Relaxed point defects in Ga2SiTe (P-4m2)

Each is one defect in a periodic cell, named by the atoms that it adds and removes. Nearby atoms may have rearranged, and its site needn't be the most stable one. Unless it was free, the lattice is the bulk crystal's, which may come from another functional.

One Te vacancy (Ga24Si12Te11, charge -2), relaxed in r2SCAN+rVV10:
47
Lattice="-4.1655 -8.3309 -5.865 4.1655 -8.3309 5.865 -8.3309 4.1655 5.865" pbc="T T T"
Te -5.99 -6.244 -2.986
Te -2.111 -10.162 -2.849
Ga -2.033 -12.411 -1.172
Ga -6.239 -8.248 -1.184
Ga -2.082 -7.644 -1.155
Ga -6.252 -4.21 -1.18
Ga -2.084 -4.844 -1.148
Si -4.133 -12.482 0.004
Si -4.133 -8.282 0.007
Si -0.031 -8.292 0.026
Si -12.432 -4.177 -0.017
Si -4.146 -4.199 -0.002
Si -0.029 -4.192 0.022
Si -8.388 -4.136 -0.044
Ga 0.731 -14.588 1.138
Ga -9.053 -2.08 1.125
Ga -4.114 -10.382 1.176
Ga 0.071 -10.41 1.193
Ga -8.468 -6.208 1.175
Ga -4.237 -2.113 1.204
Ga 0.024 -2.085 1.207
Ga -4.256 -6.235 1.251
Ga 0.103 -6.244 1.262
Te -6.515 -2.088 2.835
Te -6.237 -10.408 2.888
Te -2.048 -10.418 2.943
Te -6.343 -6.182 2.917
Te 2.101 -10.674 3.009
Te -2.09 -6.246 2.962
Te -2.122 -2.061 2.962
Ga -6.25 -12.61 4.55
Ga -6.252 -8.254 4.585
Ga -6.3 -4.072 4.65
Ga -6.3 -0.061 4.618
Ga 2.132 -8.455 4.688
Ga -2.088 -8.342 4.7
Ga -2.081 -4.166 4.69
Si -4.211 -8.348 5.838
Si -4.207 0.03 5.832
Si 0.031 -8.354 5.869
Si -8.271 -8.342 5.88
Si -4.201 -4.154 5.851
Ga -4.251 -6.263 7.032
Ga 0.166 -6.256 7.048
Ga -4.17 -2.062 7.037
Te -2.046 -6.315 8.683
Te -6.18 -2.091 8.872

One Te vacancy (Ga24Si12Te11, charge -1, atomic moments summing to 0.5 μB), loosely relaxed in r2SCAN+rVV10:
47
Lattice="-4.1655 -8.3309 -5.865 4.1655 -8.3309 5.865 -8.3309 4.1655 5.865" pbc="T T T"
Te -6.024 -6.22 -2.973
Te -2.105 -10.231 -2.879
Ga -2.034 -12.457 -1.157
Ga -6.246 -8.257 -1.207
Ga -2.081 -7.795 -1.234
Ga -2.095 -4.699 -1.223
Ga -6.264 -4.174 -1.161
Si -4.137 -12.49 0.003
Si -4.146 -8.27 -0.022
Si -0.02 -8.291 -0.01
Si -12.433 -4.176 0.016
Si -4.153 -4.197 -0.008
Si -0.022 -4.219 -0.009
Si -8.403 -4.14 -0.017
Ga -4.098 -10.38 1.147
Ga 0.613 -14.581 1.233
Ga 0.048 -10.399 1.194
Ga -8.446 -6.229 1.163
Ga -4.237 -6.237 1.237
Ga -8.927 -2.08 1.207
Ga -4.198 -2.098 1.188
Ga 0.005 -2.109 1.186
Ga 0.06 -6.259 1.253
Te -6.459 -2.1 2.836
Te -6.216 -10.405 2.881
Te -2.058 -10.409 2.946
Te -6.329 -6.209 2.909
Te 2.092 -10.603 3.007
Te -2.103 -6.265 2.971
Te -2.115 -2.07 2.952
Ga -6.259 -12.571 4.574
Ga -6.243 -8.281 4.593
Ga -6.275 -4.1 4.639
Ga -6.284 -0.059 4.613
Ga -2.094 -8.354 4.721
Ga 2.124 -8.389 4.709
Ga -2.078 -4.174 4.688
Si -4.197 0.017 5.821
Si -8.258 -8.331 5.891
Si -4.223 -8.34 5.873
Si 0.024 -8.331 5.883
Si -4.189 -4.157 5.85
Ga -4.245 -6.25 7.044
Ga -4.154 -2.066 7.028
Ga 0.124 -6.243 7.076
Te -2.07 -6.292 8.719
Te -6.187 -2.087 8.839

One Te vacancy (Ga24Si12Te11, charge -3, atomic moments summing to 0.4 μB), loosely relaxed in r2SCAN+rVV10:
47
Lattice="-4.1655 -8.3309 -5.865 4.1655 -8.3309 5.865 -8.3309 4.1655 5.865" pbc="T T T"
Te -6.034 -6.241 -2.973
Te -2.112 -10.162 -2.864
Ga -2.029 -12.412 -1.182
Ga -6.257 -8.244 -1.173
Ga -6.267 -4.22 -1.171
Ga -2.1 -7.595 -1.091
Ga -2.111 -4.888 -1.122
Si -8.384 -4.156 -0.054
Si -4.123 -12.495 -0.001
Si -4.15 -8.282 0.018
Si -0.023 -8.282 0.024
Si -12.452 -4.155 -0.003
Si -4.156 -4.193 0
Si -0.04 -4.195 0.001
Ga -9.078 -2.086 1.018
Ga 0.774 -14.584 1.142
Ga -4.121 -10.39 1.164
Ga 0.076 -10.406 1.168
Ga -8.465 -6.218 1.165
Ga -4.26 -6.228 1.248
Ga 0.113 -6.233 1.245
Ga -4.218 -2.103 1.196
Ga 0.026 -2.086 1.172
Te -6.467 -2.077 2.831
Te -6.234 -10.42 2.901
Te -2.043 -10.429 2.941
Te -6.342 -6.178 2.93
Te 2.107 -10.657 2.995
Te -2.075 -6.24 2.955
Te -2.095 -2.06 2.961
Ga -6.271 -12.618 4.579
Ga -6.263 -8.259 4.605
Ga -6.295 -0.074 4.635
Ga 2.13 -8.432 4.673
Ga -2.083 -8.341 4.701
Ga -2.078 -4.167 4.696
Ga -6.288 -4.061 4.659
Si -4.198 -8.338 5.822
Si -8.281 -8.354 5.888
Si 0.038 -8.342 5.866
Si -4.192 -4.164 5.859
Si -4.207 0.015 5.851
Ga -4.237 -6.269 7.031
Ga -4.175 -2.074 7.044
Ga 0.162 -6.256 7.061
Te -2.054 -6.329 8.705
Te -6.185 -2.081 8.876

One Si vacancy (Ga24Si11Te12, charge -4), relaxed in r2SCAN+rVV10:
47
Lattice="-4.1655 -8.3309 -5.865 4.1655 -8.3309 5.865 -8.3309 4.1655 5.865" pbc="T T T"
Te -2.139 -10.396 -2.971
Te -2.151 -6.256 -2.981
Te -6.225 -6.231 -2.951
Ga -2.072 -12.484 -1.256
Ga -2.072 -4.167 -1.261
Ga -6.249 -8.322 -1.237
Ga -2.055 -8.32 -1.243
Ga -6.354 -4.189 -1.149
Si -8.548 -4.173 -0.1
Si -0.008 -12.551 -0.009
Si -4.153 -12.506 0.007
Si -4.149 -8.322 -0.023
Si 0.002 -8.334 0.017
Si -4.182 -4.136 -0.028
Si -0.006 -4.119 0.005
Ga -0.055 -14.887 0.857
Ga -0.014 -1.781 0.858
Ga 0.056 -10.468 1.173
Ga -4.198 -10.402 1.2
Ga -8.37 -6.211 1.156
Ga -4.152 -6.224 1.172
Ga 0.067 -6.207 1.185
Ga -8.371 -2.135 1.166
Ga -4.15 -2.036 1.176
Te -2.071 -10.419 2.922
Te 2.091 -10.359 2.948
Te -6.252 -6.233 2.917
Te -2.068 -6.249 2.936
Te -6.255 -2.097 2.925
Te -2.04 -2.09 2.907
Te -6.244 -10.472 2.975
Te 2.093 -6.312 2.976
Ga -6.254 -8.35 4.635
Ga -6.259 0.018 4.645
Ga -1.985 -8.352 4.736
Ga -6.233 -4.161 4.686
Ga -2.084 -4.136 4.673
Ga -6.964 -12.488 5.143
Ga 2.804 -8.326 5.204
Si -4.145 -8.35 5.849
Si 0.209 -8.32 5.785
Si -4.155 -4.173 5.905
Si -4.159 -0.006 5.858
Ga -4.157 -6.293 7.099
Ga -0.03 -6.297 7.069
Ga -4.16 -2.063 7.11
Te -2.093 -6.197 8.839

One Si vacancy (Ga24Si11Te12, charge +2), loosely relaxed in r2SCAN+rVV10:
47
Lattice="-4.1655 -8.3309 -5.865 4.1655 -8.3309 5.865 -8.3309 4.1655 5.865" pbc="T T T"
Te -2.235 -10.383 -3.056
Te -2.202 -6.285 -3.062
Te -6.297 -6.27 -2.918
Ga -2.108 -12.478 -1.271
Ga -2.11 -8.333 -1.257
Ga -2.15 -4.196 -1.273
Ga -6.264 -8.344 -1.171
Ga -6.226 -4.155 -1.195
Si -4.157 -12.494 -0.009
Si -4.161 -8.311 -0.017
Si -4.169 -4.159 0.027
Si -8.251 -4.172 0.152
Ga -0.195 -14.582 1.076
Ga -4.133 -10.401 1.147
Ga -0.24 -2.063 1.051
Ga -8.392 -6.304 1.243
Ga -4.195 -6.25 1.194
Ga -4.231 -2.09 1.247
Ga -8.356 -2.026 1.232
Ga 0.034 -10.39 1.305
Ga 0.028 -6.272 1.291
Te -6.261 -10.364 2.879
Te -2.091 -10.42 2.946
Te -6.277 -6.248 2.931
Te -2.096 -6.243 2.928
Te -2.142 -2.072 2.949
Te 2.143 -10.341 3.044
Te -6.299 -2.091 2.961
Te 2.139 -6.344 3.058
Ga -5.689 -12.469 4.306
Ga -1.981 -8.316 4.64
Ga -6.18 -8.312 4.659
Ga -6.253 -4.18 4.66
Ga -2.071 -4.193 4.677
Ga -6.247 -0.004 4.663
Ga 2.435 -8.354 5.236
Si -8.325 -8.263 5.773
Si -8.347 -4.168 5.825
Si -4.17 -4.166 5.841
Si -8.371 -0.061 5.763
Si -4.088 -8.321 5.858
Si 0.07 -8.344 5.932
Si -4.191 -0.014 5.884
Ga -4.238 -6.234 7.048
Ga -0.024 -6.237 7.064
Ga -4.255 -2.107 7.058
Te -2.129 -6.259 8.781

One Si vacancy (Ga24Si11Te12, charge -2), loosely relaxed in r2SCAN+rVV10:
47
Lattice="-4.1655 -8.3309 -5.865 4.1655 -8.3309 5.865 -8.3309 4.1655 5.865" pbc="T T T"
Te -2.208 -10.43 -2.965
Te -6.258 -6.302 -2.876
Te -2.091 -6.289 -2.869
Ga -2.058 -12.47 -1.229
Ga -6.292 -8.439 -1.174
Ga -2.072 -8.418 -1.195
Ga -2.007 -4.167 -1.154
Ga -6.198 -4.212 -1.143
Si -4.179 -8.358 0.013
Si -4.113 -4.174 0.048
Si 0.023 -3.693 0.046
Si -0.044 -12.673 0.057
Si -8.344 -8.348 0.072
Si -0.028 -8.246 0.055
Si -8.274 -4.227 0.054
Ga -0.035 -10.461 1.143
Ga -0.009 -14.955 1.223
Ga -4.186 -10.446 1.214
Ga -4.157 -6.279 1.222
Ga 0.017 -5.967 1.165
Ga -8.349 -2.132 1.238
Ga -8.379 -6.282 1.318
Ga -4.116 -2.11 1.311
Te 2.027 -10.51 2.859
Te -1.96 -2.085 2.897
Te -6.259 -10.51 2.998
Te -2.087 -10.458 2.957
Te -6.24 -6.305 3.003
Te 2.053 -6.307 3
Te -2.069 -6.232 2.96
Te -6.266 -2.12 2.987
Ga -6.188 -12.676 4.714
Ga 2.053 -8.518 4.676
Ga -6.288 -8.418 4.725
Ga -2.099 -8.363 4.681
Ga -6.269 -4.187 4.727
Ga -2.106 -4.097 4.657
Ga -6.27 0.009 4.721
Si 0.01 -4.175 5.835
Ga -8.322 3.59 5.841
Si -4.18 -8.378 5.884
Si -0.018 -8.406 5.872
Si -4.164 -4.183 5.9
Ga 0.064 -6.283 6.99
Ga -4.153 -6.283 7.063
Ga -4.205 -2.111 7.125
Te -2 -6.332 8.725

One Si vacancy (Ga24Si11Te12, charge -3, atomic moments summing to 0.5 μB), loosely relaxed in r2SCAN+rVV10:
47
Lattice="-4.1655 -8.3309 -5.865 4.1655 -8.3309 5.865 -8.3309 4.1655 5.865" pbc="T T T"
Te -2.208 -10.398 -3.002
Te -2.213 -6.261 -3.021
Te -6.307 -6.186 -2.838
Ga -2.062 -12.513 -1.308
Ga -2.096 -8.324 -1.251
Ga -2.146 -4.147 -1.305
Ga -6.279 -8.328 -1.171
Ga -6.4 -4.121 -1.107
Si -0.054 -4.197 -0.069
Si -8.596 -4.148 -0.056
Si -4.114 -12.499 0.003
Si -4.165 -8.314 0.002
Si -4.21 -4.12 -0.008
Ga -0.156 -2.001 0.956
Ga -0.227 -14.612 1.056
Ga -4.152 -10.407 1.199
Ga 0.096 -10.438 1.16
Ga -8.439 -6.223 1.153
Ga -4.163 -6.214 1.178
Ga 0.069 -6.234 1.186
Ga -8.417 -2.09 1.151
Ga -4.116 -2.023 1.174
Te -6.263 -10.462 2.904
Te -2.022 -10.408 2.926
Te -6.29 -6.246 2.888
Te -2.055 -6.243 2.934
Te -6.28 -2.104 2.875
Te 2.083 -6.354 2.988
Te -2.097 -2.114 2.995
Ga -6.18 -8.37 4.609
Ga -6.246 -4.168 4.648
Ga -6.295 -0.006 4.599
Ga -1.807 -8.331 4.723
Ga -2.078 -4.174 4.72
Ga -6.817 -12.576 4.808
Ga 3.153 -8.295 5.688
Si -8.301 -8.323 5.795
Si -4.044 -8.347 5.791
Si 0.431 -8.305 5.81
Si -8.344 -4.163 5.844
Si -4.18 -4.185 5.89
Si -4.222 -0.005 5.851
Ga -4.197 -6.309 7.049
Ga 0.016 -6.282 7.045
Ga -4.241 -2.069 7.081
Te -6.222 -6.197 8.793
Te -2.1 -6.249 8.766

One Si vacancy (Ga24Si11Te12, charge -5, atomic moments summing to 0.4 μB), loosely relaxed in r2SCAN+rVV10:
47
Lattice="-4.1655 -8.3309 -5.865 4.1655 -8.3309 5.865 -8.3309 4.1655 5.865" pbc="T T T"
Te -2.143 -10.389 -2.984
Te -2.149 -6.258 -2.985
Te -6.212 -6.233 -2.953
Ga -2.073 -4.181 -1.256
Ga -2.076 -12.468 -1.248
Ga -6.262 -8.317 -1.229
Ga -2.059 -8.319 -1.24
Ga -6.356 -4.201 -1.136
Si -8.542 -4.161 -0.101
Si -4.148 -12.507 0.008
Si -4.151 -8.323 -0.03
Si 0.002 -8.335 0.021
Si -4.176 -4.139 -0.033
Si -0.01 -4.129 0.001
Ga -0.052 -14.874 0.806
Ga -0.026 -1.791 0.8
Ga -8.37 -6.203 1.14
Ga 0.063 -10.466 1.172
Ga -4.202 -10.398 1.186
Ga -4.148 -6.227 1.157
Ga 0.073 -6.209 1.184
Ga -8.366 -2.135 1.163
Ga -4.143 -2.04 1.165
Te -2.067 -10.425 2.924
Te -6.24 -6.235 2.916
Te -2.065 -6.242 2.944
Te -6.241 -2.097 2.932
Te -2.03 -2.091 2.916
Te -6.239 -10.474 2.971
Te 2.099 -10.368 2.96
Te 2.103 -6.302 2.982
Ga -6.259 -8.354 4.64
Ga -1.995 -8.354 4.745
Ga -6.238 -4.164 4.693
Ga -2.09 -4.124 4.694
Ga -6.265 0.019 4.658
Ga -6.966 -12.494 5.192
Ga 2.776 -8.33 5.24
Si -8.339 -8.375 5.848
Si 0.202 -8.323 5.786
Si -4.151 -8.35 5.853
Si -4.159 -4.177 5.911
Si -4.164 0 5.861
Ga -4.156 -6.294 7.096
Ga -0.033 -6.299 7.057
Ga -4.16 -2.06 7.1
Te -2.086 -6.2 8.84

One Si vacancy (Ga24Si11Te12, charge +1, atomic moments summing to 0.6 μB), loosely relaxed in r2SCAN+rVV10:
47
Lattice="-4.1655 -8.3309 -5.865 4.1655 -8.3309 5.865 -8.3309 4.1655 5.865" pbc="T T T"
Te -2.281 -10.37 -3.093
Te -2.258 -6.287 -3.111
Te -6.304 -6.244 -2.88
Ga -2.095 -12.463 -1.329
Ga -2.108 -8.326 -1.285
Ga -2.145 -4.199 -1.335
Ga -6.262 -8.34 -1.164
Ga -6.221 -4.143 -1.169
Si -4.133 -12.501 -0.015
Si -4.151 -8.31 -0.026
Si -0.031 -8.341 -0.037
Si -4.141 -4.151 0.017
Si -8.259 -4.167 0.153
Ga -0.336 -2.077 0.949
Ga -0.304 -14.587 0.952
Ga -4.108 -10.401 1.138
Ga -8.417 -6.304 1.24
Ga -4.168 -6.244 1.181
Ga -8.387 -2.023 1.223
Ga 0.056 -10.403 1.265
Ga 0.044 -6.274 1.258
Ga -4.223 -2.098 1.264
Te -6.258 -10.365 2.86
Te -2.067 -10.418 2.947
Te -2.074 -6.252 2.936
Te -6.269 -6.25 2.909
Te 2.12 -10.326 3.021
Te 2.11 -6.346 3.034
Te -6.316 -2.094 2.955
Te -2.147 -2.098 2.986
Ga -5.676 -12.465 4.29
Ga -6.168 -8.31 4.66
Ga -1.914 -8.323 4.66
Ga -6.267 -4.189 4.661
Ga -2.076 -4.206 4.708
Ga -6.262 -0.009 4.676
Ga 2.611 -8.325 5.71
Si -8.325 -8.252 5.753
Si -4.054 -8.322 5.842
Si -4.186 -4.175 5.848
Si -8.391 -0.085 5.758
Si -4.192 -0.014 5.875
Si 0.142 -8.341 5.974
Ga -4.272 -6.246 7.045
Ga -0.019 -6.229 7.091
Ga -4.297 -2.106 7.055
Te -2.146 -6.254 8.786

One Si vacancy (Ga24Si11Te12, charge -1, atomic moments summing to 0.5 μB), relaxed in r2SCAN+rVV10:
47
Lattice="-4.1655 -8.3309 -5.865 4.1655 -8.3309 5.865 -8.3309 4.1655 5.865" pbc="T T T"
Te -2.247 -10.443 -3.074
Te -6.28 -6.292 -2.865
Te -2.092 -6.277 -2.844
Ga -2.091 -12.438 -1.257
Ga -6.255 -8.476 -1.222
Ga -2.084 -8.474 -1.234
Ga -6.208 -4.204 -1.144
Ga -2.063 -4.175 -1.113
Si -0.052 -12.534 0.015
Si -4.169 -8.391 -0.008
Si -0.026 -8.357 0.012
Si -8.284 -8.364 0.067
Si -8.256 -4.235 0.088
Si -4.148 -4.182 0.072
Ga -4.184 -10.464 1.204
Ga -0.027 -10.444 1.197
Ga -4.148 -6.309 1.194
Ga 0.007 -6.26 1.228
Ga -0.017 -14.594 1.318
Ga -8.348 -6.305 1.314
Ga -8.358 -2.131 1.251
Ga -4.134 -2.121 1.326
Te -1.92 -2.104 2.814
Te 2.06 -10.498 2.92
Te -6.25 -10.504 3.001
Te -2.096 -10.466 2.959
Te -6.212 -6.31 2.983
Te -2.084 -6.281 2.966
Te 2.074 -6.309 2.991
Te -6.273 -2.125 2.999
Ga -2.093 -4.102 4.613
Ga -6.135 -12.646 4.726
Ga 1.995 -8.475 4.703
Ga -6.282 -8.393 4.717
Ga -2.125 -8.384 4.691
Ga -6.251 -4.212 4.718
Ga -6.202 -0.029 4.742
Ga -8.322 -12.39 5.744
Si -0.006 -4.189 5.831
Si -4.194 -8.385 5.904
Si -0.062 -8.415 5.908
Si -4.146 -4.197 5.88
Si -8.295 0.005 5.908
Ga 0.023 -6.285 7.017
Ga -4.151 -6.284 7.071
Ga -4.176 -2.132 7.106
Te -2.033 -6.33 8.795

One Ga vacancy (Ga23Si12Te12, charge -3), relaxed in r2SCAN+rVV10:
47
Lattice="-4.1655 -8.3309 -5.865 4.1655 -8.3309 5.865 -8.3309 4.1655 5.865" pbc="T T T"
Si -4.183 -8.093 -5.63
Te -2.107 -10.407 -2.953
Te -6.089 -6.247 -3.029
Te -2.278 -6.248 -3.042
Ga -6.267 -8.246 -1.262
Ga -2.068 -8.247 -1.285
Ga -6.293 -4.251 -1.257
Ga -2.063 -4.254 -1.288
Ga -1.968 -12.455 -1.106
Si -4.168 -4.159 -0.07
Si -4.138 -12.504 0.004
Si -8.321 -8.335 0.005
Si -4.164 -8.332 -0.046
Si -0.013 -8.33 -0.018
Si -0.01 -4.179 -0.013
Si -8.354 -4.148 -0.008
Si -0.012 -12.746 0.238
Ga 0 -10.499 1.032
Ga 0.016 -2.009 1.027
Ga -4.17 -6.236 1.142
Ga -4.191 -10.404 1.195
Ga 0.035 -6.256 1.198
Ga -8.348 -6.231 1.192
Ga -4.151 -2.086 1.155
Ga -8.425 -2.089 1.251
Te -2.075 -10.426 2.912
Te 2.054 -10.43 2.901
Te -6.23 -6.258 2.925
Te -2.09 -6.25 2.928
Te -6.242 -2.084 2.917
Te -2.065 -2.073 2.91
Te -6.259 -10.421 2.982
Te 2.081 -6.254 2.983
Ga -2.086 -8.363 4.677
Ga 2.202 -8.386 4.741
Ga -6.246 -4.164 4.659
Ga -2.066 -4.143 4.668
Ga -6.246 0.001 4.665
Ga -6.369 -12.529 4.788
Ga -6.364 -8.323 4.777
Si 0.031 -8.318 5.841
Si -4.186 -8.352 5.862
Si -4.157 -4.168 5.875
Ga -4.175 -6.272 7.067
Ga 0.079 -6.256 7.107
Ga -4.168 -2.081 7.094
Te -2.068 -6.251 8.788

One Ga vacancy (Ga23Si12Te12, charge -1), loosely relaxed in r2SCAN+rVV10:
47
Lattice="-4.1655 -8.3309 -5.865 4.1655 -8.3309 5.865 -8.3309 4.1655 5.865" pbc="T T T"
Te -6.1 -6.245 -3.02
Te -2.224 -6.243 -3.003
Te -2.091 -10.402 -2.897
Ga -2.067 -12.564 -1.199
Ga -2.063 -8.252 -1.24
Ga -6.268 -8.229 -1.237
Ga -6.283 -4.261 -1.225
Ga -2.083 -4.237 -1.224
Si -0.012 -8.418 0.006
Si -8.327 -8.318 0.002
Si -4.161 -8.313 -0.046
Si -4.184 -4.162 -0.025
Si -8.33 -4.138 0.028
Si -0.025 -4.087 0.012
Ga -4.119 -10.407 1.128
Ga 0.006 -10.633 1.201
Ga -0.019 -6.257 1.176
Ga -8.367 -6.235 1.204
Ga -4.186 -6.246 1.179
Ga -4.17 -2.084 1.186
Ga -0.001 -1.878 1.205
Ga -8.396 -2.085 1.294
Te -2.08 -10.451 2.939
Te -6.197 -10.422 2.876
Te -6.266 -6.261 2.943
Te -2.094 -6.258 2.933
Te -2.087 -2.05 2.942
Te 2.079 -10.436 2.953
Te -6.246 -2.079 2.959
Ga -6.243 -12.448 4.678
Ga -6.248 -8.392 4.667
Ga -2.079 -8.346 4.683
Ga 2.074 -8.29 4.673
Ga -6.251 -4.184 4.678
Ga -2.057 -4.168 4.664
Ga -6.262 0.018 4.693
Si -8.332 -12.205 5.84
Si -8.322 -8.657 5.861
Si -4.164 -8.367 5.884
Si -0.004 -8.304 5.894
Si -4.152 -4.173 5.856
Si 0.02 -4.202 5.873
Ga -4.149 -2.082 7.038
Ga -4.18 -6.262 7.059
Ga 0.054 -6.244 7.167
Te -6.269 -2.096 8.748
Te -2.109 -6.243 8.817

One Ga vacancy (Ga23Si12Te12, charge -2, atomic moments summing to 0.5 μB), relaxed in r2SCAN+rVV10:
47
Lattice="-4.1655 -8.3309 -5.865 4.1655 -8.3309 5.865 -8.3309 4.1655 5.865" pbc="T T T"
Te -6.096 -6.248 -3.022
Te -2.248 -6.247 -3.017
Te -2.096 -10.402 -2.923
Ga -2.066 -8.25 -1.256
Ga -2.069 -4.244 -1.253
Ga -2.017 -12.503 -1.155
Ga -6.271 -8.236 -1.247
Ga -6.282 -4.259 -1.237
Si -4.141 -12.517 0.005
Si -0.013 -8.375 -0.001
Si -8.326 -8.33 0.005
Si -4.166 -8.324 -0.045
Si -4.17 -4.16 -0.048
Si -8.334 -4.141 0.014
Si -0.016 -4.135 0.003
Si -0.01 -16.452 0.074
Si 0.001 -12.756 0.105
Ga 0.001 -10.553 1.126
Ga 0.003 -1.967 1.144
Ga -4.159 -10.405 1.163
Ga 0.004 -6.258 1.182
Ga -8.355 -6.235 1.194
Ga -4.173 -6.24 1.155
Ga -4.155 -2.084 1.168
Ga -8.41 -2.083 1.274
Te -6.231 -10.414 2.932
Te -2.081 -10.442 2.929
Te 2.068 -10.435 2.929
Te -6.243 -6.253 2.927
Te -2.092 -6.255 2.93
Te 2.066 -6.253 2.937
Te -6.24 -2.078 2.935
Te -2.08 -2.064 2.934
Ga -6.29 -12.485 4.726
Ga -2.084 -8.355 4.68
Ga -6.305 -8.345 4.718
Ga 2.125 -8.337 4.695
Ga -6.252 -4.171 4.665
Ga -2.063 -4.16 4.67
Ga -6.254 0.01 4.677
Si -4.176 -8.358 5.872
Si 0.011 -8.309 5.869
Si -4.159 -4.171 5.865
Ga -4.179 -6.266 7.062
Ga 0.069 -6.248 7.134
Ga -4.164 -2.084 7.069
Te -2.089 -6.246 8.802

One interstitial Te atom (Ga24Si12Te13, charge -2), loosely relaxed in r2SCAN+rVV10:
49
Lattice="-4.1655 -8.3309 -5.865 4.1655 -8.3309 5.865 -8.3309 4.1655 5.865" pbc="T T T"
Te -6.167 -6.17 -2.998
Te -3.134 -11.366 -1.529
Ga -6.28 -8.28 -1.307
Ga -6.196 -4.003 -1.349
Ga -2.06 -4.054 -1.24
Ga -2.188 -8.706 -1.127
Ga -1.759 -13.437 -0.758
Si -0.095 -8.327 -0.052
Si -8.242 -4.038 -0.142
Si -4.159 -4.034 -0.072
Si -4.254 -8.228 -0.026
Ga -8.109 -6.179 0.979
Ga 0.04 -10.39 1.124
Ga -0.07 -6.207 1.085
Ga -4.168 -6.117 1.109
Ga -0.005 -1.967 1.052
Ga -8.309 -1.997 1.171
Ga -4.164 -1.982 1.152
Ga -4.43 -10.22 1.312
Ga 0.272 -14.57 1.352
Te -10.25 -5.183 2.125
Te -2.113 -10.299 2.771
Te -6.212 -6.192 2.905
Te -2.087 -6.152 2.888
Te -6.23 -1.986 2.913
Te -2.084 -2.04 2.862
Te -6.401 -10.316 3.05
Te -10.225 -2.013 3.117
Ga 2.113 -8.297 4.511
Ga -2.024 -8.264 4.573
Ga -6.384 -4.105 4.605
Ga -2.326 -4.108 4.643
Ga -6.298 0.152 4.609
Ga -6.259 -12.513 4.655
Ga -6.136 -8.245 4.712
Si 0.057 -8.302 5.735
Si -8.374 -12.358 5.793
Si -4.043 -8.242 5.842
Si -4.334 -4.155 5.831
Si -4.175 0.049 5.751
Si -8.335 0.072 5.854
Si -8.097 -8.363 5.991
Si -0.476 -4.007 6.132
Ga 0.607 -6.122 6.504
Ga -4.14 -2.037 6.92
Ga -4.079 -6.194 7.078
Te -6.236 -2.158 8.566
Te -6.209 -6.239 8.727
Te -1.946 -6.177 8.713

One interstitial Te atom (Ga24Si12Te13, charge -1, atomic moments summing to 0.5 μB), loosely relaxed in r2SCAN+rVV10:
49
Lattice="-4.1655 -8.3309 -5.865 4.1655 -8.3309 5.865 -8.3309 4.1655 5.865" pbc="T T T"
Te -6.188 -6.206 -2.992
Te -2.989 -11.162 -1.719
Ga -6.174 -4.017 -1.375
Ga -6.243 -8.319 -1.311
Ga -2.089 -8.353 -1.204
Ga -2.053 -3.991 -1.188
Ga -2.045 -13.353 -0.668
Si -8.213 -4.056 -0.153
Si -4.194 -8.238 -0.063
Si -4.168 -4.056 -0.057
Ga -8.044 -6.204 0.962
Ga 0.036 -10.38 1.104
Ga -0.025 -6.208 1.129
Ga -4.199 -6.148 1.116
Ga -4.2 -1.995 1.137
Ga 0.004 -1.988 1.095
Ga -4.239 -10.298 1.18
Ga -8.298 -2.019 1.154
Ga 0.219 -14.585 1.286
Te -10.153 -5.195 2.102
Te -2.058 -10.292 2.788
Te -2.121 -2.055 2.836
Te -6.279 -10.36 2.948
Te -6.221 -6.202 2.922
Te -2.098 -6.186 2.865
Te -6.236 -2.012 2.903
Te -10.276 -1.902 3.055
Ga 2.087 -8.228 4.538
Ga -2.089 -8.261 4.595
Ga -6.291 -4.095 4.614
Ga -2.21 -4.143 4.602
Ga -6.24 -12.475 4.669
Ga -6.255 -8.306 4.653
Ga -6.259 0.051 4.666
Si -4.152 -8.274 5.819
Si 0.016 -8.288 5.753
Si -8.34 -4.13 5.817
Si -4.233 -4.134 5.832
Si -4.124 0.016 5.774
Si -8.31 0.065 5.883
Si -8.243 -8.372 5.962
Si -0.237 -4.11 5.976
Ga 0.074 -6.259 6.994
Ga -4.147 -6.209 7.023
Ga -4.107 -2.044 6.978
Te -6.225 -2.097 8.643
Te -6.222 -6.189 8.75
Te -2.075 -6.235 8.788
Si -4.211 -4.071 11.656

One interstitial Si atom (Ga24Si13Te12, charge -2), loosely relaxed in r2SCAN+rVV10:
49
Lattice="-4.1655 -8.3309 -5.865 4.1655 -8.3309 5.865 -8.3309 4.1655 5.865" pbc="T T T"
Si -4.19 -8.345 -5.701
Te -6.524 -6.343 -2.961
Te -2.089 -10.472 -2.894
Si -2.977 -6.494 -2.216
Ga -6.308 -4.264 -1.301
Ga -6.322 -8.366 -1.169
Ga -2.098 -8.381 -1.195
Ga -2.075 -12.5 -1.1
Ga -2.232 -4.413 -1.071
Si -4.219 -8.392 0.03
Si -0.04 -8.43 0.029
Si -8.302 -4.248 -0.015
Si -0.071 -4.234 0.002
Si -4.307 -4.082 0.021
Si -0.027 -12.639 0.195
Ga -7.796 -2.127 0.89
Ga -4.238 -6.241 1.099
Ga -4.315 -10.432 1.25
Ga 0.045 -6.314 1.151
Ga -0.029 -2.166 1.208
Ga -4.265 -2.021 1.196
Ga 0.038 -10.481 1.262
Ga -8.318 -6.277 1.256
Ga -0.011 -14.699 1.546
Te -9.754 -1.096 2.085
Te -2.083 -6.177 2.792
Te -2.143 -10.435 2.899
Te -2.129 -2.082 2.915
Te -6.327 -10.482 3.045
Te -6.243 -6.323 2.982
Te 2.05 -6.254 3.008
Te -6.166 -2.136 3.035
Te 2.076 -10.385 3.075
Ga -2.007 -8.231 4.469
Ga -2.133 -4.161 4.632
Ga -6.284 -4.257 4.715
Ga -6.315 -0.033 4.709
Ga -6.306 -12.514 4.815
Ga -6.267 -8.41 4.828
Ga 2.091 -8.298 4.76
Si -4.004 -8.257 5.715
Si -0.051 -8.279 5.848
Si -4.192 -4.185 5.89
Si -0.074 -4.157 5.867
Si -4.224 -0.028 5.926
Ga -4.189 -6.257 7.091
Ga -0.205 -6.228 7.056
Ga -4.219 -2.111 7.113
Te -2.184 -6.254 8.874
